Relaxed structures: F-43m AlAs(100) on P41212 SiO2(001)

8 cells of AlAs(100) on 5 of SiO2(001), with [001] along [120]; the film is strained by −2.3% and −2.3% in the plane and +2.2% along its normal. The learned potential PET-MAD placed the film on the substrate, for up to three pairs of terminations. DFT then relaxed up to 6 Å on each side of the interface, with the rest of the substrate held and the rest of the film rigid, and the same atoms of each slab alone.

The interface (56 Al, 56 As, 110 O and 55 Si atoms), relaxed in r2SCAN+rVV10:
277
Lattice="4.9536 9.9073 0 -9.9073 4.9536 0 0 0 53.76" pbc="T T F"
O -0.788 1.311 7.25
O -5.742 6.264 7.25
O -0.788 6.264 7.25
O -5.742 11.218 7.25
O -0.788 11.218 7.25
Si -9.432 5.897 7.994
Si -4.478 5.897 7.994
Si 0.475 5.897 7.994
Si -4.478 10.851 7.994
Si 0.475 10.851 7.994
O -8.805 4.433 8.161
O -3.851 4.433 8.161
O 1.103 4.433 8.161
O -3.851 9.386 8.161
O 1.103 9.386 8.161
O -3.611 1.916 8.93
O -8.564 6.87 8.93
O -3.611 6.87 8.93
O 1.343 6.87 8.93
O -3.611 11.824 8.93
Si -3.424 3.457 9.38
Si 1.529 3.457 9.38
Si -3.424 8.41 9.38
Si 1.529 8.41 9.38
Si -3.424 13.364 9.38
O -6.844 3.668 9.817
O -1.89 3.668 9.817
O -6.844 8.622 9.817
O -1.89 8.622 9.817
O 3.064 8.622 9.817
O -4.367 3.775 10.659
O 0.586 3.775 10.659
O -4.367 8.728 10.659
O 0.586 8.728 10.659
O -4.367 13.682 10.659
Si -5.907 3.99 11.092
Si -0.954 3.99 11.092
Si -5.907 8.944 11.092
Si -0.954 8.944 11.092
Si 4 8.944 11.092
O -6.117 5.529 11.531
O -1.163 5.529 11.531
O -6.117 10.483 11.531
O -1.163 10.483 11.531
O 3.79 10.483 11.531
O -1.302 3.046 12.35
O -6.256 7.999 12.35
O -1.303 7.999 12.35
O 3.651 7.999 12.35
O -1.303 12.953 12.35
Si -1.513 1.512 12.8
Si -6.466 6.466 12.8
Si -1.513 6.466 12.8
Si -6.466 11.42 12.8
Si -1.513 11.42 12.8
O -7.999 6.256 13.25
O -3.046 6.256 13.25
O 1.908 6.256 13.25
O -3.046 11.21 13.25
O 1.908 11.21 13.25
O -0.569 1.174 14.064
O -5.523 6.128 14.064
O -0.569 6.128 14.064
O -5.523 11.082 14.064
O -0.569 11.082 14.064
Si -8.943 5.918 14.514
Si -3.989 5.918 14.514
Si 0.964 5.918 14.514
Si -3.989 10.872 14.514
Si 0.964 10.872 14.514
O -8.733 4.385 14.964
O -3.779 4.385 14.964
O 1.174 4.385 14.964
O -3.779 9.338 14.964
O 1.174 9.338 14.964
O -3.651 1.908 15.778
O -8.605 6.862 15.778
O -3.651 6.862 15.778
O 1.302 6.862 15.778
O -3.651 11.815 15.778
Si -3.441 3.441 16.228
Si 1.512 3.441 16.228
Si -3.441 8.395 16.228
Si 1.513 8.395 16.228
Si -3.441 13.348 16.228
O -6.862 3.651 16.678
O -1.908 3.651 16.678
O -6.862 8.605 16.678
O -1.908 8.605 16.678
O 3.046 8.605 16.678
O -4.385 3.779 17.492
O 0.569 3.779 17.492
O -4.385 8.733 17.492
O 0.569 8.733 17.492
O -4.385 13.687 17.492
Si -5.918 3.989 17.942
Si -0.964 3.989 17.942
Si -5.918 8.943 17.942
Si -0.964 8.943 17.942
Si 3.989 8.943 17.942
O -6.128 5.523 18.392
O -1.174 5.523 18.392
O -6.128 10.476 18.392
O -1.174 10.476 18.392
O 3.779 10.476 18.392
O -1.302 3.046 19.206
O -6.256 7.999 19.206
O -1.303 7.999 19.206
O 3.651 7.999 19.206
O -1.303 12.953 19.206
Si -1.513 1.512 19.655
Si -6.466 6.466 19.655
Si -1.513 6.466 19.655
Si -6.466 11.42 19.655
Si -1.513 11.42 19.655
O -3.054 6.097 19.959
O 1.88 11.278 19.986
O 1.901 6.225 20.095
O -7.987 6.322 20.201
O -3.006 11.177 20.247
O -0.578 1.153 20.93
O -0.568 6.15 20.929
O -5.494 6.312 20.922
O -5.548 11.011 20.899
O -0.522 11.028 20.893
Si -3.985 5.878 21.254
Si 1.037 10.879 21.289
Si 0.971 5.949 21.384
Si -8.953 6.041 21.473
Si -4.048 10.875 21.459
O -4.196 4.316 21.635
O 1.541 9.401 21.712
O 1.188 4.481 22
O -8.556 4.562 22.002
O -3.864 9.385 22.054
O -3.28 6.813 22.376
O -3.574 1.922 22.548
O 1.376 6.941 22.592
O -3.949 11.966 22.64
O -8.808 7.032 22.749
Si -3.845 3.458 22.954
Si 1.216 8.48 22.997
Si -3.783 8.159 23.117
Si -3.856 13.46 23.23
Si 1.153 3.587 23.348
O -0.342 8.787 23.302
O -2.508 4.213 23.432
O -5.216 7.674 23.68
O -5.07 3.419 24.032
O -5.173 14.042 23.992
O -0.089 3.988 24.315
O -2.759 8.639 24.288
O 2.216 8.736 24.254
O -7.448 8.753 24.295
O -1.465 10.981 24.298
O -2.631 13.389 24.281
Si -1.314 9.346 24.47
Si -1.348 12.531 24.719
Si -1.623 4.232 24.793
Si -6.234 7.841 24.929
Si 3.614 8.587 25.056
O -1.864 5.594 25.672
As -7.621 6.102 25.804
As -5.151 11.669 25.835
As -2.883 2.843 26.106
O -5.324 8.463 26.086
As 0.045 9.231 26.288
O -1.327 12.588 26.426
O 3.586 9.546 26.505
Al -2.704 5.038 27.148
Al -5.061 9.689 27.248
Al -6.734 4.326 27.283
Al -1.933 1.19 27.387
Al -0.931 11.028 27.506
Al -5.597 13.15 27.619
Al -8.076 7.47 27.709
Al 0.282 7.428 27.771
As -4.856 5.056 28.649
As -2.905 10.048 28.641
As -0.258 2.341 28.854
As -1.401 6.182 28.883
As -3.658 13.774 28.888
As 2.366 7.553 28.975
As -6.504 8.782 28.973
As 1.054 11.183 28.963
Al -5.658 6.825 30.206
Al -2.142 8.186 30.17
Al -4.435 3.233 30.27
Al -0.771 4.303 30.303
Al -3.278 11.812 30.291
Al -9.368 5.609 30.404
Al 1.607 9.369 30.438
Al -7.054 10.612 30.429
As -3.885 7.497 31.728
As -1.378 12.45 31.714
As -2.626 3.784 31.78
As 1.011 4.989 31.799
As -7.499 6.273 31.768
As -0.289 8.692 31.754
As 3.559 9.964 31.776
As -5.123 11.216 31.774
Al -2.028 1.916 33.209
Al -6.982 4.393 33.209
Al -3.267 5.631 33.209
Al 0.449 6.87 33.209
Al -8.22 8.108 33.209
Al -4.505 9.347 33.209
Al -0.79 10.585 33.209
Al -5.744 13.062 33.209
As -0.171 2.535 34.657
As -5.124 5.012 34.657
As -1.409 6.251 34.657
As 2.306 7.489 34.657
As -6.363 8.727 34.657
As -2.647 9.966 34.657
As 1.068 11.204 34.657
As -3.886 13.681 34.657
Al -4.505 3.155 36.105
Al -0.79 4.393 36.105
Al -9.459 5.631 36.105
Al -5.744 6.87 36.105
Al -2.028 8.108 36.105
Al 1.687 9.347 36.105
Al -6.982 10.585 36.105
Al -3.267 11.823 36.105
As -2.647 3.774 37.553
As 1.068 5.012 37.553
As -7.601 6.251 37.553
As -3.886 7.489 37.553
As -0.171 8.727 37.553
As 3.545 9.966 37.553
As -5.124 11.204 37.553
As -1.409 12.443 37.553
Al -2.028 1.916 39.001
Al -6.982 4.393 39.001
Al -3.267 5.631 39.001
Al 0.449 6.87 39.001
Al -8.22 8.108 39.001
Al -4.505 9.347 39.001
Al -0.79 10.585 39.001
Al -5.744 13.062 39.001
As -0.171 2.535 40.45
As -5.124 5.012 40.45
As -1.409 6.251 40.45
As 2.306 7.489 40.45
As -6.363 8.727 40.45
As -2.647 9.966 40.45
As 1.068 11.204 40.45
As -3.886 13.681 40.45
Al -4.509 3.176 41.892
Al -0.779 4.374 41.892
Al -9.462 5.653 41.892
Al -5.733 6.851 41.892
Al -2.032 8.13 41.892
Al 1.698 9.328 41.892
Al -6.986 10.607 41.892
Al -3.256 11.804 41.892
As -2.647 3.777 43.348
As -7.601 6.254 43.348
As -0.17 8.731 43.348
As -5.124 11.208 43.348
As 1.073 5.01 43.35
As -3.88 7.487 43.35
As 3.55 9.964 43.35
As -1.403 12.441 43.35
Al -2.489 1.762 44.708
Al -7.442 4.239 44.708
Al -2.791 5.789 44.715
Al -0.012 6.715 44.708
Al -7.745 8.266 44.715
Al -4.966 9.192 44.708
Al -0.314 10.743 44.715
Al -5.268 13.219 44.715
As -1.4 6.258 46.519
As -6.354 8.735 46.519
As 1.077 11.211 46.519
As -3.877 13.688 46.519

The strained slab of F-43m AlAs(100) alone (56 Al and 56 As atoms), relaxed in r2SCAN+rVV10:
112
Lattice="4.9536 9.9073 0 -9.9073 4.9536 0 0 0 34.56" pbc="T T F"
As -2.282 4.25 6.871
As -7.103 6.329 6.868
As 0.335 8.793 6.869
As -4.757 11.676 6.87
Al -1.109 8.502 8.649
Al -3.612 3.622 8.653
Al -0.843 4.542 8.654
Al -8.54 6.026 8.65
Al -5.774 6.952 8.652
Al 1.659 9.428 8.653
Al -6.088 11.052 8.652
Al -3.318 11.972 8.653
As 0.264 2.807 9.988
As -5.928 9.002 9.989
As -2.211 10.238 9.987
As 1.502 11.479 9.988
As -4.691 5.289 10.063
As -0.974 6.524 10.064
As 2.742 7.765 10.064
As -3.45 13.954 10.064
Al -1.586 2.166 11.469
Al -6.542 4.651 11.519
Al -2.838 5.922 11.518
Al 0.889 7.129 11.518
Al -7.794 8.408 11.468
Al -4.061 9.597 11.468
Al -0.363 10.885 11.468
Al -5.313 13.353 11.519
As -2.206 4.034 12.927
As 1.507 5.279 12.949
As -7.17 6.542 12.927
As -3.452 7.774 12.949
As 0.261 9.018 12.927
As 3.978 10.25 12.949
As -4.682 11.465 12.927
As -0.97 12.709 12.95
Al -4.069 3.431 14.381
Al -0.353 4.67 14.381
Al -9.022 5.908 14.381
Al -5.307 7.147 14.381
Al -1.592 8.385 14.381
Al 2.123 9.623 14.381
Al -6.545 10.862 14.381
Al -2.83 12.1 14.381
As 0.266 2.812 15.829
As -4.688 5.289 15.829
As -0.972 6.527 15.829
As 2.743 7.766 15.829
As -5.926 9.004 15.829
As -2.211 10.243 15.829
As 1.504 11.481 15.829
As -3.449 13.958 15.829
Al -1.592 2.193 17.277
Al -6.545 4.67 17.277
Al -2.83 5.908 17.277
Al 0.885 7.147 17.277
Al -7.784 8.385 17.277
Al -4.069 9.623 17.277
Al -0.353 10.862 17.277
Al -5.307 13.339 17.277
As -2.211 4.051 18.725
As 1.504 5.289 18.725
As -7.165 6.527 18.725
As -3.449 7.766 18.725
As 0.266 9.004 18.725
As 3.981 10.243 18.725
As -4.688 11.481 18.725
As -0.973 12.72 18.725
Al -4.069 3.431 20.173
Al -0.353 4.67 20.173
Al -9.022 5.908 20.173
Al -5.307 7.147 20.173
Al -1.592 8.385 20.173
Al 2.123 9.623 20.173
Al -6.545 10.862 20.173
Al -2.83 12.1 20.173
As 0.266 2.812 21.622
As -4.688 5.289 21.622
As -0.972 6.527 21.622
As 2.743 7.766 21.622
As -5.926 9.004 21.622
As -2.211 10.243 21.622
As 1.504 11.481 21.622
As -3.449 13.958 21.622
Al -1.572 2.203 23.064
Al -6.526 4.68 23.064
Al -2.852 5.905 23.065
Al 0.905 7.157 23.064
Al -7.806 8.382 23.065
Al -4.049 9.634 23.064
Al -0.375 10.859 23.065
Al -5.329 13.336 23.065
As -2.208 4.053 24.52
As 1.5 5.292 24.523
As -7.162 6.53 24.52
As -3.454 7.769 24.523
As 0.269 9.007 24.52
As 3.976 10.246 24.523
As -4.685 11.483 24.52
As -0.977 12.723 24.523
Al -3.916 2.97 25.88
Al -0.512 5.145 25.887
Al -8.87 5.447 25.88
Al -5.466 7.622 25.887
Al -1.439 7.924 25.88
Al 1.964 10.098 25.887
Al -6.393 10.401 25.88
Al -2.989 12.575 25.887
As -0.972 6.539 27.691
As -5.926 9.016 27.691
As 1.505 11.492 27.691
As -3.449 13.969 27.691

The interface (56 Al, 56 As, 110 O and 55 Si atoms), relaxed in r2SCAN+rVV10:
277
Lattice="4.9536 9.9073 0 -9.9073 4.9536 0 0 0 50.4" pbc="T T F"
O -0.788 1.311 6.61
O -5.742 6.264 6.61
O -0.788 6.264 6.61
O -5.742 11.218 6.61
O -0.788 11.218 6.61
Si -9.432 5.897 7.355
Si -4.478 5.897 7.355
Si 0.475 5.897 7.355
Si -4.478 10.851 7.355
Si 0.475 10.851 7.355
O -8.805 4.433 7.522
O -3.851 4.433 7.522
O 1.103 4.433 7.522
O -3.851 9.386 7.522
O 1.103 9.386 7.522
O -3.611 1.916 8.291
O -8.564 6.87 8.291
O -3.611 6.87 8.291
O 1.343 6.87 8.291
O -3.611 11.824 8.291
Si -3.424 3.457 8.741
Si 1.529 3.457 8.741
Si -3.424 8.41 8.741
Si 1.529 8.41 8.741
Si -3.424 13.364 8.741
O -6.844 3.668 9.178
O -1.89 3.668 9.178
O -6.844 8.622 9.178
O -1.89 8.622 9.178
O 3.064 8.622 9.178
O -4.367 3.775 10.02
O 0.586 3.775 10.02
O -4.367 8.728 10.02
O 0.586 8.728 10.02
O -4.367 13.682 10.02
Si -5.907 3.99 10.453
Si -0.954 3.99 10.453
Si -5.907 8.944 10.453
Si -0.954 8.944 10.453
Si 4 8.944 10.453
O -6.117 5.529 10.891
O -1.163 5.529 10.891
O -6.117 10.483 10.891
O -1.163 10.483 10.891
O 3.79 10.483 10.891
O -1.302 3.046 11.711
O -6.256 7.999 11.711
O -1.303 7.999 11.711
O 3.651 7.999 11.711
O -1.303 12.953 11.711
Si -1.513 1.512 12.161
Si -6.466 6.466 12.161
Si -1.513 6.466 12.161
Si -6.466 11.42 12.161
Si -1.513 11.42 12.161
O -7.999 6.256 12.611
O -3.046 6.256 12.611
O 1.908 6.256 12.611
O -3.046 11.21 12.611
O 1.908 11.21 12.611
O -0.569 1.174 13.425
O -5.523 6.128 13.425
O -0.569 6.128 13.425
O -5.523 11.082 13.425
O -0.569 11.082 13.425
Si -8.943 5.918 13.875
Si -3.989 5.918 13.875
Si 0.964 5.918 13.875
Si -3.989 10.872 13.875
Si 0.964 10.872 13.875
O -8.733 4.385 14.325
O -3.779 4.385 14.325
O 1.174 4.385 14.325
O -3.779 9.338 14.325
O 1.174 9.338 14.325
O -3.651 1.908 15.139
O -8.605 6.862 15.139
O -3.651 6.862 15.139
O 1.302 6.862 15.139
O -3.651 11.815 15.139
Si -3.441 3.441 15.588
Si 1.512 3.441 15.588
Si -3.441 8.395 15.588
Si 1.513 8.395 15.588
Si -3.441 13.348 15.588
O -6.862 3.651 16.038
O -1.908 3.651 16.038
O -6.862 8.605 16.038
O -1.908 8.605 16.038
O 3.046 8.605 16.038
O -4.385 3.779 16.852
O 0.569 3.779 16.852
O -4.385 8.733 16.852
O 0.569 8.733 16.852
O -4.385 13.687 16.852
Si -5.918 3.989 17.302
Si -0.964 3.989 17.302
Si -5.918 8.943 17.302
Si -0.964 8.943 17.302
Si 3.989 8.943 17.302
O -6.128 5.523 17.752
O -1.174 5.523 17.752
O -6.128 10.476 17.752
O -1.174 10.476 17.752
O 3.779 10.476 17.752
O -1.302 3.046 18.566
O -6.256 7.999 18.566
O -1.303 7.999 18.566
O 3.651 7.999 18.566
O -1.303 12.953 18.566
Si -1.513 1.512 19.016
Si -6.466 6.466 19.016
Si -1.513 6.466 19.016
Si -6.466 11.42 19.016
Si -1.513 11.42 19.016
O 1.849 11.236 19.193
O -3.05 11.152 19.373
O -3.032 6.248 19.536
O -7.994 6.294 19.541
O 1.958 6.241 19.638
O -0.57 5.98 20.22
O -5.458 11.053 20.236
O -0.557 1.196 20.311
O -5.531 6.115 20.272
O -0.598 11.239 20.319
Si 0.957 10.865 20.467
O 0.97 9.265 20.633
Si -3.929 10.863 20.685
Si -4.018 5.888 20.771
Si 0.907 5.934 20.843
Si -8.919 6.061 20.852
O -3.905 4.334 21.209
O -3.605 9.374 21.221
O -8.571 4.587 21.465
O 1.2 4.537 21.569
O -3.333 1.755 21.691
O -3.497 11.913 21.839
O -3.769 6.869 22.031
O 0.873 7.028 22.03
O -8.554 7.038 22.089
Si 1.253 8.578 22.056
O 2.869 8.627 22.203
Si -3.578 3.215 22.333
Si -3.498 8.384 22.503
Si -3.599 13.341 22.564
Si 1.347 3.531 22.83
O -6.116 11.104 22.972
O -2.237 3.643 23.064
O -2.021 8.369 23.165
O 0.401 9.382 23.189
O -4.824 2.948 23.326
Si 3.556 7.723 23.358
O -4.881 13.336 23.543
O -4.628 8.901 23.561
O -7.179 8.817 23.652
O -2.426 13.314 23.747
O 0.147 3.557 23.904
Si -5.922 9.818 23.948
Si -1.032 9.362 23.983
O -1.838 10.726 24.11
Si -5.799 3.726 24.329
Si -1.311 4.2 24.26
O -5.426 5.272 24.293
O -1.24 5.808 24.254
O 2.562 7.771 24.592
Al -2.875 11.756 25.029
Al -5.46 6.498 25.507
Al 2.082 8.98 25.7
Al -1.001 6.298 25.903
As -4.997 10.943 26.008
As -2.525 3.702 26.244
As -0.268 8.815 26.185
As 4.033 10.146 26.222
As -7.687 6.501 26.261
As -3.401 7.42 26.299
As 1.287 5.383 26.353
As -1.254 12.768 26.478
Al -5.547 13.135 27.61
Al -1.716 1.96 27.735
Al -8.112 8.37 27.747
Al -4.231 9.266 27.7
Al -0.583 10.739 27.749
Al -6.93 4.793 27.826
Al -3.068 5.541 27.809
Al 0.792 6.698 28.183
As -6.15 8.847 29.177
As -2.462 10.122 29.173
As 1.306 11.312 29.173
As -3.749 13.759 29.196
As 0.037 2.668 29.27
As -4.961 5.1 29.267
As -1.288 6.369 29.328
As 2.632 7.668 29.31
Al -4.307 3.238 30.675
Al -0.59 4.488 30.717
Al -9.271 5.741 30.669
Al -5.541 7.009 30.671
Al -1.851 8.286 30.695
Al 1.887 9.51 30.704
Al -6.743 10.666 30.688
Al -3.072 11.955 30.675
As -2.446 3.894 32.134
As 1.269 5.133 32.134
As -7.4 6.371 32.134
As -3.685 7.609 32.134
As 0.03 8.848 32.134
As 3.746 10.086 32.134
As -4.923 11.325 32.134
As -1.208 12.563 32.134
Al -1.827 2.037 33.582
Al -6.781 4.513 33.582
Al -3.066 5.752 33.582
Al 0.65 6.99 33.582
Al -8.019 8.229 33.582
Al -4.304 9.467 33.582
Al -0.589 10.705 33.582
Al -5.543 13.182 33.582
As 0.03 2.656 35.03
As -4.923 5.133 35.03
As -1.208 6.371 35.03
As 2.507 7.609 35.03
As -6.162 8.848 35.03
As -2.446 10.086 35.03
As 1.269 11.325 35.03
As -3.685 13.802 35.03
Al -4.304 3.275 36.478
Al -0.589 4.513 36.478
Al -9.258 5.752 36.478
Al -5.543 6.99 36.478
Al -1.827 8.229 36.478
Al 1.888 9.467 36.478
Al -6.781 10.705 36.478
Al -3.066 11.944 36.478
As -2.446 3.894 37.926
As 1.269 5.133 37.926
As -7.4 6.371 37.926
As -3.685 7.609 37.926
As 0.03 8.848 37.926
As 3.746 10.086 37.926
As -4.923 11.325 37.926
As -1.208 12.563 37.926
Al -1.827 2.037 39.374
Al -6.781 4.513 39.374
Al -3.066 5.752 39.374
Al 0.65 6.99 39.374
Al -8.019 8.229 39.374
Al -4.304 9.467 39.374
Al -0.589 10.705 39.374
Al -5.543 13.182 39.374
As 0.017 2.651 40.817
As -4.937 5.128 40.817
As -1.195 6.376 40.817
As 2.494 7.605 40.817
As -6.149 8.853 40.817
As -2.46 10.082 40.817
As 1.282 11.33 40.817
As -3.672 13.807 40.817
Al -4.301 3.276 42.297
Al -0.587 4.516 42.295
Al -9.255 5.753 42.297
Al -5.54 6.993 42.295
Al -1.825 8.23 42.297
Al 1.89 9.47 42.295
Al -6.778 10.706 42.297
Al -3.064 11.946 42.295
Al -1.824 2.041 43.687
Al -6.778 4.518 43.687
Al 0.652 6.994 43.687
Al -4.301 9.471 43.687
As -2.547 4.206 43.802
As 1.372 4.828 43.8
As -7.501 6.683 43.802
As -3.582 7.305 43.8
As -0.071 9.16 43.802
As 3.849 9.782 43.8
As -5.024 11.636 43.802
As -1.105 12.259 43.8

The strained slab of F-43m AlAs(100) alone (56 Al and 56 As atoms), relaxed in r2SCAN+rVV10:
112
Lattice="4.9536 9.9073 0 -9.9073 4.9536 0 0 0 30.72" pbc="T T F"
As -2.772 3.807 6.577
Al -0.612 4.528 6.607
As 1.549 5.247 6.576
As -7.725 6.284 6.576
Al -5.565 7.005 6.607
As -3.405 7.725 6.576
As -0.295 8.761 6.576
Al 1.865 9.481 6.608
As 4.026 10.201 6.575
As -5.249 11.239 6.576
Al -3.088 11.959 6.608
As -0.928 12.679 6.576
Al -1.85 2.05 8.101
Al -6.804 4.528 8.101
Al -3.089 5.766 8.101
Al 0.627 7.004 8.101
Al -8.042 8.242 8.101
Al -4.328 9.482 8.101
Al -0.612 10.719 8.101
Al -5.566 13.196 8.101
As 0.004 2.679 9.573
As -4.949 5.157 9.573
As -1.228 6.373 9.572
As 2.48 7.633 9.572
As -6.181 8.85 9.572
As -2.473 10.11 9.572
As 1.249 11.326 9.572
As -3.704 13.803 9.572
Al -4.327 3.287 11.01
Al -0.612 4.526 11.023
Al -9.281 5.764 11.01
Al -5.566 7.002 11.024
Al -1.85 8.241 11.01
Al 1.865 9.479 11.023
Al -6.804 10.718 11.01
Al -3.089 11.956 11.023
As -2.469 3.905 12.462
As 1.246 5.143 12.462
As -7.423 6.381 12.462
As -3.708 7.62 12.462
As 0.008 8.858 12.462
As 3.723 10.097 12.462
As -4.946 11.335 12.462
As -1.231 12.573 12.462
Al -1.85 2.047 13.91
Al -6.804 4.524 13.91
Al -3.088 5.762 13.91
Al 0.627 7.001 13.91
Al -8.042 8.239 13.91
Al -4.327 9.477 13.91
Al -0.612 10.716 13.91
Al -5.565 13.193 13.91
As 0.008 2.666 15.358
As -4.946 5.143 15.358
As -1.231 6.381 15.358
As 2.485 7.62 15.358
As -6.184 8.858 15.358
As -2.469 10.097 15.358
As 1.246 11.335 15.358
As -3.708 13.812 15.358
Al -4.327 3.285 16.806
Al -0.612 4.524 16.806
Al -9.28 5.762 16.806
Al -5.565 7.001 16.806
Al -1.85 8.239 16.806
Al 1.865 9.477 16.806
Al -6.804 10.716 16.806
Al -3.088 11.954 16.806
As -2.469 3.905 18.254
As 1.246 5.143 18.254
As -7.423 6.381 18.254
As -3.708 7.62 18.254
As 0.008 8.858 18.254
As 3.723 10.097 18.254
As -4.946 11.335 18.254
As -1.231 12.573 18.254
Al -1.85 2.047 19.703
Al -6.804 4.524 19.703
Al -3.088 5.762 19.703
Al 0.627 7.001 19.703
Al -8.042 8.239 19.703
Al -4.327 9.477 19.703
Al -0.612 10.716 19.703
Al -5.565 13.193 19.703
As -0.006 2.662 21.145
As -4.96 5.138 21.145
As -1.218 6.387 21.145
As 2.471 7.615 21.145
As -6.171 8.864 21.145
As -2.483 10.092 21.145
As 1.259 11.34 21.145
As -3.695 13.817 21.145
Al -4.324 3.286 22.625
Al -0.609 4.526 22.623
Al -9.278 5.763 22.625
Al -5.563 7.003 22.623
Al -1.847 8.24 22.625
Al 1.867 9.48 22.623
Al -6.801 10.717 22.625
Al -3.086 11.957 22.623
Al -1.847 2.051 24.015
Al -6.801 4.528 24.015
Al 0.63 7.005 24.015
Al -4.324 9.482 24.015
As -2.57 4.216 24.13
As 1.349 4.838 24.128
As -7.524 6.693 24.13
As -3.605 7.315 24.128
As -0.093 9.17 24.13
As 3.826 9.792 24.128
As -5.047 11.647 24.13
As -1.128 12.269 24.128
